Relaxed structures: P3221 SiO2(10-10) on Pm-3m Sr3BiN(110)

3 cells of SiO2(10-10) on 2 of Sr3BiN(110), with [0001] along [001]; the film is strained by +0.8% and −3.2% in the plane and +1.0% along its normal. The learned potential PET-MAD placed the film on the substrate, for up to three pairs of terminations. DFT then relaxed up to 6 Å on each side of the interface, with the rest of the substrate held and the rest of the film rigid, and the same atoms of each slab alone.

The strained slab of P3221 SiO2(10-10) alone (90 O and 45 Si atoms), relaxed in r2SCAN+rVV10:
135
Lattice="5.2091 0 0 0 14.7337 0 0 0 34.56" pbc="T T F"
O 0.711 11.3 6.641
O 0.227 1.989 6.768
Si 1.089 1.879 7.998
Si 1.298 11.51 8.01
O 2.382 2.738 8.414
O 2.563 7.753 8.423
O 0.006 8.177 8.47
O 2.511 12.478 8.45
O 0.762 0.918 9.266
Si 1.232 7.509 9.283
Si 3.829 8.232 9.284
O 0.768 10.867 9.39
O 0.853 5.945 9.521
O 3.691 4.677 9.614
O 3.59 14.546 9.611
Si 2.95 3.264 9.832
O 3.616 9.745 9.8
Si 2.952 13.097 9.879
Si 4.691 0.796 10.259
Si 4.687 5.687 10.369
Si 4.731 10.749 10.413
O 4.035 2.248 10.463
O 3.988 7.149 10.519
O 4.061 12.19 10.623
O 1.448 8.213 10.755
O 1.668 13.164 10.85
O 1.696 3.357 10.853
O 5.187 0.231 11.691
O 5.121 5.084 11.799
O 0.053 10.159 11.813
Si 1.19 9.039 12.123
Si 1.176 13.976 12.146
Si 1.183 4.147 12.157
O 2.408 0.13 12.686
O 2.4 5.056 12.683
O 2.466 9.864 12.679
O 0.699 3.127 13.3
O 0.699 8.039 13.3
O 0.699 12.95 13.3
O 3.558 2.148 13.864
O 3.558 7.059 13.864
O 3.558 11.971 13.864
Si 2.994 0.657 14.086
Si 2.994 5.569 14.086
Si 2.994 10.48 14.086
Si 4.733 3.113 14.407
Si 4.733 8.024 14.407
Si 4.733 12.935 14.407
O 4.167 4.603 14.63
O 4.167 9.514 14.63
O 4.167 14.425 14.63
O 1.821 0.673 15.194
O 1.821 5.584 15.194
O 1.821 10.495 15.194
O 0.085 2.559 15.811
O 0.085 7.47 15.811
O 0.085 12.381 15.811
Si 1.259 1.608 16.377
Si 1.259 6.519 16.377
Si 1.259 11.43 16.377
O 2.434 2.558 16.944
O 2.434 7.469 16.944
O 2.434 12.38 16.944
O 0.699 0.672 17.561
O 0.699 5.583 17.561
O 0.699 10.494 17.561
O 3.558 4.604 18.126
O 3.558 9.515 18.126
O 3.558 14.426 18.126
Si 2.994 3.113 18.347
Si 2.994 8.024 18.347
Si 2.994 12.935 18.347
Si 4.733 0.657 18.669
Si 4.733 5.568 18.669
Si 4.733 10.479 18.669
O 4.167 2.147 18.891
O 4.167 7.058 18.891
O 4.167 11.969 18.891
O 1.821 3.128 19.456
O 1.821 8.04 19.456
O 1.821 12.951 19.456
O 0.085 0.103 20.072
O 0.085 5.014 20.072
O 0.085 9.925 20.072
Si 1.259 4.063 20.639
Si 1.259 8.974 20.639
Si 1.259 13.886 20.639
O 2.434 0.102 21.206
O 2.434 5.014 21.206
O 2.434 9.925 21.206
O 0.699 3.127 21.823
O 0.699 8.039 21.823
O 0.699 12.95 21.823
O 3.558 2.148 22.387
O 3.558 7.059 22.387
O 3.558 11.971 22.387
Si 2.994 0.657 22.609
Si 2.994 5.569 22.609
Si 2.994 10.48 22.609
Si 4.742 3.118 22.932
Si 4.742 8.029 22.932
Si 4.742 12.94 22.932
O 4.158 4.602 23.175
O 4.158 9.513 23.175
O 4.158 14.424 23.175
O 1.773 0.632 23.677
O 1.773 5.543 23.677
O 1.773 10.454 23.677
O 0.169 2.618 24.324
O 0.169 7.529 24.324
O 0.169 12.44 24.324
Si 1.236 1.554 24.888
Si 1.236 6.465 24.888
Si 1.236 11.376 24.888
O 2.524 2.171 25.609
O 2.524 7.083 25.609
O 2.524 11.994 25.609
O 0.441 0.626 25.969
O 0.441 5.537 25.969
O 0.441 10.448 25.969
O 3.92 3.826 26.917
O 3.92 8.738 26.917
O 3.92 13.649 26.917
Si 4.498 0.346 26.99
Si 4.498 5.257 26.99
Si 4.498 10.168 26.99
Si 2.728 2.707 27.18
Si 2.728 7.618 27.18
Si 2.728 12.53 27.18
O 3.704 1.444 27.782
O 3.704 6.355 27.782
O 3.704 11.266 27.782
O 1.453 3.16 27.904
O 1.453 8.071 27.904
O 1.453 12.982 27.904

The interface (12 Bi, 12 N, 90 O, 45 Si and 36 Sr atoms), relaxed in r2SCAN+rVV10:
195
Lattice="5.2091 0 0 0 14.7337 0 0 0 60.48" pbc="T T F"
Sr 2.605 2.093 7.887
Sr 2.605 9.46 7.887
Sr 0.003 7.148 9.21
Sr 0.003 14.515 9.21
N 2.601 0.215 9.28
N 2.601 7.582 9.28
Bi 0.001 3.574 9.418
Bi 0.001 10.941 9.418
Sr 2.607 5.397 10.946
Sr 2.607 12.764 10.946
Sr 2.605 1.712 11.296
Sr 2.605 9.079 11.296
Bi 0 0 12.973
Sr 0 3.683 12.973
N 2.605 3.683 12.973
Bi 0 7.367 12.973
Sr 0 11.05 12.973
N 2.605 11.05 12.973
Sr 2.605 1.842 14.815
Sr 2.605 5.525 14.815
Sr 2.605 9.209 14.815
Sr 2.605 12.892 14.815
Sr 0 0 16.656
N 2.605 0 16.656
Bi 0 3.683 16.656
Sr 0 7.367 16.656
N 2.605 7.367 16.656
Bi 0 11.05 16.656
Sr 2.605 1.842 18.498
Sr 2.605 5.525 18.498
Sr 2.605 9.209 18.498
Sr 2.605 12.892 18.498
Bi 0 0 20.34
Sr 0 3.683 20.34
N 2.605 3.683 20.34
Bi 0 7.367 20.34
Sr 0 11.05 20.34
N 2.605 11.05 20.34
Sr 2.605 1.842 22.181
Sr 2.605 5.525 22.181
Sr 2.605 9.209 22.181
Sr 2.605 12.892 22.181
N 2.593 0.004 23.944
Bi 5.201 3.672 23.925
Bi 0.006 11.025 23.942
Sr 0.002 7.377 24.043
N 2.61 7.365 23.951
Sr 5.201 0.073 24.061
Sr 2.587 5.41 25.814
Sr 2.62 12.814 25.751
Sr 2.56 1.83 26.137
Sr 2.626 9.169 26.062
Bi 0.023 7.267 27.452
Bi 5.151 14.682 27.486
N 2.644 11.219 27.61
N 2.541 3.869 27.708
Sr 0.038 10.871 28.099
Sr 5.151 3.446 28.388
Sr 2.47 13.109 29.21
Sr 2.66 6.046 29.272
O 0.594 11.991 30.306
O 0.107 3 31.126
O 1.814 6.823 31.334
O 4.474 7.927 31.281
O 2.078 0.77 31.39
O 3.725 13.064 31.51
Si 4.018 4.273 31.595
Si 5.111 12.094 31.711
Si 0.719 1.686 31.898
Si 0.376 6.826 31.885
O 4.724 0.618 31.969
Si 3.324 14.615 32.06
O 4.728 10.546 32.212
O 4.944 5.46 32.422
Si 4.375 9.024 32.464
O 2.977 3.891 32.903
O 0.827 12.621 32.97
O 2.961 9.043 33.229
O 0.458 8.023 33.298
O 0.959 2.212 33.401
O 2.856 14.271 33.542
Si 2.072 3.189 34.058
Si 1.915 13.091 34.081
Si 1.928 8.237 34.152
O 3.098 2.148 34.723
O 2.758 6.963 34.698
O 2.857 11.889 34.66
O 1.278 4.022 35.252
O 1.225 13.817 35.323
O 1.347 9.056 35.4
O 4.128 5.021 35.845
O 4.131 9.923 35.825
O 4.09 0.066 35.926
Si 3.561 1.565 36.114
Si 3.513 6.483 36.07
Si 3.525 11.418 36.067
Si 0.077 4.035 36.409
Si 0.077 8.946 36.409
Si 0.077 13.857 36.409
O 4.72 2.545 36.632
O 4.72 7.456 36.632
O 4.72 12.367 36.632
O 2.374 1.563 37.196
O 2.374 6.475 37.196
O 2.374 11.386 37.196
O 0.637 4.589 37.813
O 0.637 9.5 37.813
O 0.637 14.411 37.813
Si 1.812 0.629 38.379
Si 1.812 5.54 38.379
Si 1.812 10.451 38.379
O 2.987 4.59 38.946
O 2.987 9.501 38.946
O 2.987 14.412 38.946
O 1.252 1.565 39.563
O 1.252 6.476 39.563
O 1.252 11.387 39.563
O 4.111 2.544 40.128
O 4.111 7.455 40.128
O 4.111 12.366 40.128
Si 3.547 4.035 40.349
Si 3.547 8.946 40.349
Si 3.547 13.857 40.349
Si 0.077 1.579 40.671
Si 0.077 6.49 40.671
Si 0.077 11.402 40.671
O 4.72 0.089 40.893
O 4.72 5.001 40.893
O 4.72 9.912 40.893
O 2.374 4.019 41.458
O 2.374 8.93 41.458
O 2.374 13.841 41.458
O 0.637 2.133 42.074
O 0.637 7.044 42.074
O 0.637 11.956 42.074
Si 1.812 3.084 42.641
Si 1.812 7.995 42.641
Si 1.812 12.907 42.641
O 2.987 2.134 43.208
O 2.987 7.045 43.208
O 2.987 11.956 43.208
O 1.252 4.02 43.825
O 1.252 8.931 43.825
O 1.252 13.842 43.825
O 4.111 0.088 44.389
O 4.111 4.999 44.389
O 4.111 9.911 44.389
Si 3.547 1.579 44.611
Si 3.547 6.49 44.611
Si 3.547 11.401 44.611
Si 0.077 4.035 44.932
Si 0.077 8.946 44.932
Si 0.077 13.857 44.932
O 4.72 2.545 45.155
O 4.72 7.456 45.155
O 4.72 12.367 45.155
O 2.374 1.563 45.719
O 2.374 6.475 45.719
O 2.374 11.386 45.719
O 0.644 4.576 46.34
O 0.644 9.487 46.34
O 0.644 14.398 46.34
Si 1.813 0.625 46.896
Si 1.813 5.536 46.896
Si 1.813 10.447 46.896
O 3.014 4.607 47.461
O 3.014 9.518 47.461
O 3.014 14.43 47.461
O 1.24 1.546 48.089
O 1.24 6.458 48.089
O 1.24 11.369 48.089
O 4.123 2.576 48.729
O 4.123 7.488 48.729
O 4.123 12.399 48.729
Si 3.531 4.065 48.884
Si 3.531 8.977 48.884
Si 3.531 13.888 48.884
Si 0.092 1.588 49.218
Si 0.092 6.499 49.218
Si 0.092 11.41 49.218
O 4.678 0.125 49.476
O 4.678 5.036 49.476
O 4.678 9.947 49.476
O 2.28 4.028 49.916
O 2.28 8.939 49.916
O 2.28 13.851 49.916
O 0.709 2.098 50.625
O 0.709 7.009 50.625
O 0.709 11.92 50.625
Si 1.815 3.125 51.175
Si 1.815 8.036 51.175
Si 1.815 12.947 51.175
O 2.39 3.199 52.562
O 2.39 8.111 52.562
O 2.39 13.022 52.562

The strained slab of P3221 SiO2(10-10) alone (90 O and 45 Si atoms), relaxed in r2SCAN+rVV10:
135
Lattice="5.2091 0 0 0 14.7337 0 0 0 35.84" pbc="T T F"
O 0.852 1.931 7.027
O 5.072 7.984 7.439
O 1.836 13.125 7.615
O 3.895 3.546 7.66
O 4.373 12.983 7.743
O 2.031 5.996 7.875
O 3.744 0.842 7.971
Si 4.869 2.151 7.959
Si 0.624 6.713 8.234
O 0.276 10.597 8.21
Si 3.194 14.066 8.152
Si 0.535 12.345 8.257
Si 3.265 4.819 8.394
Si 4.925 9.141 8.607
O 4.594 5.804 8.715
O 0.992 8.057 9.425
O 3.511 9.077 9.499
O 0.341 2.498 9.586
O 2.473 4.274 9.656
O 2.888 14.037 9.745
O 0.691 12.467 9.862
Si 1.617 3.1 10.386
Si 2.284 8.437 10.485
Si 1.972 13.091 10.626
O 2.722 2.063 11.039
O 2.935 7.094 11.062
O 2.901 11.841 11.075
O 1.178 4.024 11.666
O 1.335 9.094 11.659
O 1.376 13.893 11.867
O 4.127 0.141 12.209
O 4.08 5.037 12.243
O 4.087 9.913 12.226
Si 3.481 1.627 12.403
Si 3.515 6.503 12.466
Si 3.529 11.422 12.479
Si 0.055 4.064 12.78
Si 0.055 8.975 12.78
Si 0.055 13.886 12.78
O 4.698 2.574 13.003
O 4.698 7.485 13.003
O 4.698 12.396 13.003
O 2.352 1.592 13.567
O 2.352 6.504 13.567
O 2.352 11.415 13.567
O 0.616 4.618 14.184
O 0.616 9.529 14.184
O 0.616 14.44 14.184
Si 1.79 0.657 14.75
Si 1.79 5.569 14.75
Si 1.79 10.48 14.75
O 2.965 4.618 15.317
O 2.965 9.53 15.317
O 2.965 14.441 15.317
O 1.23 1.593 15.934
O 1.23 6.505 15.934
O 1.23 11.416 15.934
O 4.089 2.573 16.499
O 4.089 7.484 16.499
O 4.089 12.395 16.499
Si 3.525 4.063 16.72
Si 3.525 8.975 16.72
Si 3.525 13.886 16.72
Si 0.055 1.608 17.042
Si 0.055 6.519 17.042
Si 0.055 11.431 17.042
O 4.698 0.118 17.264
O 4.698 5.029 17.264
O 4.698 9.941 17.264
O 2.352 4.048 17.829
O 2.352 8.959 17.829
O 2.352 13.87 17.829
O 0.616 2.162 18.445
O 0.616 7.073 18.445
O 0.616 11.984 18.445
Si 1.79 3.113 19.012
Si 1.79 8.024 19.012
Si 1.79 12.936 19.012
O 2.965 2.163 19.579
O 2.965 7.074 19.579
O 2.965 11.985 19.579
O 1.23 4.049 20.196
O 1.23 8.96 20.196
O 1.23 13.871 20.196
O 4.089 0.117 20.76
O 4.089 5.028 20.76
O 4.089 9.939 20.76
Si 3.525 1.608 20.982
Si 3.525 6.519 20.982
Si 3.525 11.43 20.982
Si 0.055 4.064 21.303
Si 0.055 8.975 21.303
Si 0.055 13.886 21.303
O 4.698 2.574 21.526
O 4.698 7.485 21.526
O 4.698 12.396 21.526
O 2.352 1.592 22.09
O 2.352 6.504 22.09
O 2.352 11.415 22.09
O 0.623 4.605 22.711
O 0.623 9.516 22.711
O 0.623 14.427 22.711
Si 1.791 0.653 23.267
Si 1.791 5.565 23.267
Si 1.791 10.476 23.267
O 2.992 4.636 23.832
O 2.992 9.547 23.832
O 2.992 14.459 23.832
O 1.218 1.575 24.46
O 1.218 6.486 24.46
O 1.218 11.398 24.46
O 4.102 2.605 25.1
O 4.102 7.516 25.1
O 4.102 12.428 25.1
Si 3.51 4.094 25.255
Si 3.51 9.005 25.255
Si 3.51 13.917 25.255
Si 0.071 1.617 25.589
Si 0.071 6.528 25.589
Si 0.071 11.439 25.589
O 4.657 0.154 25.847
O 4.657 5.065 25.847
O 4.657 9.976 25.847
O 2.258 4.057 26.287
O 2.258 8.968 26.287
O 2.258 13.879 26.287
O 0.687 2.126 26.996
O 0.687 7.038 26.996
O 0.687 11.949 26.996
Si 1.793 3.154 27.546
Si 1.793 8.065 27.546
Si 1.793 12.976 27.546
O 2.369 3.228 28.933
O 2.369 8.14 28.933
O 2.369 13.051 28.933
